Relaxed crystal structures

GdCuSi (P63/mmc), relaxed in r2SCAN:
{"group": "P6_3/mmc", "cell": {"a": 4.093, "c": 7.907}, "sites": [["Gd", "2a", 0, 0, 0], ["Cu", "2c", "1/3", "2/3", 0.25], ["Si", "2d", "1/3", "2/3", 0.75]]}

CeAuSn (P63mc), relaxed in r2SCAN:
{"group": "P6_3mc", "cell": {"a": 4.759, "c": 7.781}, "sites": [["Ce", "2a", 0, 0, 0], ["Au", "2b", "1/3", "2/3", 0.3092], ["Sn", "2b", "1/3", "2/3", 0.7229]]}

LaAuSn (Pnma), relaxed in r2SCAN:
{"group": "Pnma", "cell": {"a": 7.897, "b": 4.806, "c": 8.176}, "sites": [["La", "4c", 0.0063, 0.25, 0.711], ["Au", "4c", 0.3021, 0.25, 0.4197], ["Sn", "4c", 0.2039, 0.25, 0.0919]]}

LaAuSn (P63/mmc), relaxed in r2SCAN:
{"group": "P6_3/mmc", "cell": {"a": 4.703, "c": 16.872}, "sites": [["La", "2a", 0, 0, 0], ["La", "2b", 0, 0, 0.25], ["Au", "4f", "1/3", "2/3", 0.1331], ["Sn", "4f", "1/3", "2/3", 0.6186]]}

CeAuSn (F-43m), relaxed in r2SCAN:
{"group": "F-43m", "cell": {"a": 6.899}, "sites": [["Ce", "4a", 0, 0, 0], ["Sn", "4b", 0.5, 0.5, 0.5], ["Au", "4c", 0.25, 0.25, 0.25]]}

LaAuSn (P-62m), relaxed in r2SCAN:
{"group": "P-62m", "cell": {"a": 7.751, "c": 4.485}, "sites": [["La", "3f", 0.6001, 0, 0], ["Sn", "3g", 0.2605, 0, 0.5], ["Au", "1a", 0, 0, 0], ["Au", "2d", "1/3", "2/3", 0.5]]}

LaAgSn (F-43m), relaxed in r2SCAN:
{"group": "F-43m", "cell": {"a": 6.979}, "sites": [["La", "4a", 0, 0, 0], ["Sn", "4b", 0.5, 0.5, 0.5], ["Ag", "4c", 0.25, 0.25, 0.25]]}
